Relaxed structures from a DFT study of the gas-phase oxygen transfer MoO3 + CO → MoO2 + CO2

They can include metastable forms and fragments. Learned potentials proposed many of the starting structures.

A free molecule (1 Mo and 3 O atoms, singlet), relaxed in ωB97X-D3(BJ):
4
pbc="F F F"
Mo -0.008 -0.045 0.367
O -1.598 0.233 -0.128
O 0.99 1.282 0.053
O 0.616 -1.469 -0.293

A free molecule (1 Mo and 2 O atoms, triplet), relaxed in ωB97X-D3(BJ):
3
pbc="F F F"
Mo -0.274 0.495 -0.191
O 1.16 0.547 0.689
O -0.886 -1.042 -0.498

A free molecule (1 Mo and 2 O atoms, singlet), relaxed in ωB97X-D3(BJ):
3
pbc="F F F"
Mo -0.282 0.51 -0.197
O 1.147 0.527 0.682
O -0.864 -1.037 -0.485

The reactants' complex (1 C, 1 Mo and 4 O atoms, singlet), relaxed in ωB97X-D3(BJ):
6
pbc="F F F"
Mo 0.192 0.5 -0.515
O -1.225 1.417 -0.727
O 1.478 1.335 0.219
O 0.632 -0.455 -1.852
C -0.395 -1.023 1.05
O -0.682 -1.774 1.825
